Relaxed structures from a DFT study of S on O's site next to Sn on Si's site in SiO2 (P3221)

They can include metastable forms, forms that only their symmetry keeps from distorting, and reference structures, such as a clean host or a free molecule. Many lattices were held, and may come from another functional. Learned potentials proposed many of the starting structures, and made any amorphous part.

A supercell with the defect (95 O, 1 S, 47 Si and 1 Sn atoms), relaxed in r2SCAN:
144
Lattice="-12.2981 4.2602 0 -2.4596 -12.7805 0 7.3788 4.2602 10.8321" pbc="T T T"
Si -6.042 -1.953 0.061
Si -1.197 -1.96 0.077
Si -11.014 -1.931 0.07
O -2.165 -6.211 0.471
O -4.625 -10.292 0.605
O -7.128 -6.052 0.647
O -12.037 -5.986 0.605
O -12.021 2.753 0.57
O -9.548 -1.695 0.701
O -4.582 -1.735 0.717
O -7.059 2.492 0.659
O -2.186 -11.039 1.142
O -9.595 -6.836 1.126
O -4.642 -6.776 1.131
O -4.61 1.722 1.104
O -9.555 1.875 1.119
O -7.073 -2.473 1.193
O -12.02 -2.421 1.248
O -2.103 -2.532 1.3
Si -1.265 -6.669 1.732
Si -11.048 2.074 1.68
Si -3.651 -10.823 1.782
Si -11.055 -6.562 1.752
Si -6.093 -6.535 1.792
Si -8.533 -2.235 1.836
Si -6.044 1.965 1.802
Si -3.587 -2.244 1.894
O -11.681 0.636 2.002
O -1.721 -8.108 2.315
O -11.657 -7.929 2.36
O -6.582 -7.924 2.448
O -9.077 -3.638 2.424
O -1.722 0.578 2.428
O -4.127 -3.645 2.475
O -6.551 0.58 2.464
O -10.929 -5.468 2.931
O -3.617 -9.745 2.987
O -1.507 -5.636 2.953
O -6.01 -5.409 2.95
O 1.326 -1.243 3.004
O -8.443 -1.14 3.022
O -5.954 3.07 2.978
O -3.561 -1.128 3.067
Si -2.634 -8.606 3.564
Si -7.522 -8.528 3.614
Si -10.003 -4.316 3.559
Si -5.061 -4.29 3.621
Sn -0.356 -4.232 3.563
Si -10.052 4.22 3.58
Si -7.485 -0.004 3.652
Si -2.652 0.072 3.655
O -8.491 -7.387 4.21
O -3.531 -7.427 4.199
O -11.001 -3.212 4.204
O -3.603 1.251 4.218
O -5.98 -3.14 4.282
O -1.469 -2.828 4.275
O 1.297 1.075 4.256
O -8.359 1.188 4.293
O -1.689 -9.188 4.74
O -9.054 -4.903 4.726
O -9.024 3.683 4.705
O -4.128 -4.934 4.771
O -6.596 -0.653 4.836
O -4.143 3.715 4.832
O -1.727 -0.37 4.914
S 1.359 -4.503 5.08
Si -8.517 -6.274 5.381
Si -3.588 -6.325 5.379
Si -5.992 -2.019 5.444
Si 1.275 2.213 5.406
Si -8.484 2.344 5.418
Si -3.624 2.315 5.442
Si 1.42 -6.533 5.508
Si -1.22 -1.795 5.489
O -2.116 -6.082 6.013
O -7.048 -6.039 6.011
O -4.512 -1.718 6.01
O 0.317 -1.696 5.991
O 2.757 2.441 6.002
O -9.393 -2.362 6.099
O -2.16 2.528 6.087
O -7.039 2.613 6.075
O -4.59 -6.828 6.548
O 0.309 -6.956 6.587
O 2.795 -2.345 6.602
O -4.614 1.798 6.614
O 0.289 1.755 6.606
O -7.053 6.028 6.561
O -6.872 -2.574 6.689
O -2.075 -2.282 6.773
Si -1.131 -6.568 7.207
Si -6.046 -6.531 7.187
Si 1.304 -2.147 7.201
Si 3.78 2.026 7.181
Si -6.075 2.061 7.25
Si -8.35 -2.47 7.315
Si -3.601 -2.164 7.273
Si -1.171 2.002 7.254
O -4.108 -3.581 7.841
O -1.693 -7.904 7.897
O 0.826 -3.505 7.923
O -1.733 0.64 7.91
O -6.636 0.675 7.853
O 3.29 0.675 7.901
O -4.157 4.91 7.878
O -8.751 -3.785 8.148
O -5.936 -5.39 8.324
O -1.001 -5.375 8.285
O 3.83 -5.427 8.258
O 1.314 -0.992 8.331
O 3.836 3.223 8.264
O -3.678 -1.056 8.448
O -1.076 3.104 8.436
O -6.021 3.163 8.429
Si -5.038 -4.232 8.989
Si -0.14 -4.211 8.999
Si -7.59 -0.011 8.963
Si 2.312 0.06 9.028
Si 2.302 -8.517 9.068
Si -2.674 0.04 9.084
Si -5.082 4.312 9.061
Si -0.152 4.262 9.07
O 1.381 -7.278 9.543
O 3.682 -3.189 9.583
O -6.012 -3.126 9.647
O -1.141 -3.123 9.639
O 1.42 1.21 9.712
O -1.091 5.419 9.68
O -6.006 5.462 9.724
O -3.574 1.189 9.759
O -4.062 -4.827 10.133
O -6.675 -0.635 10.142
O 0.755 -4.834 10.196
O 3.223 -0.654 10.155
O -1.732 -0.628 10.216
O -4.133 3.69 10.206
O 0.802 3.688 10.246
O 5.412 3.603 10.377
Si 1.294 -6.236 10.782
Si 3.704 -2.071 10.75
Si -6.117 -1.998 10.802
Si -1.205 -2.026 10.823
Si -1.13 6.57 10.812
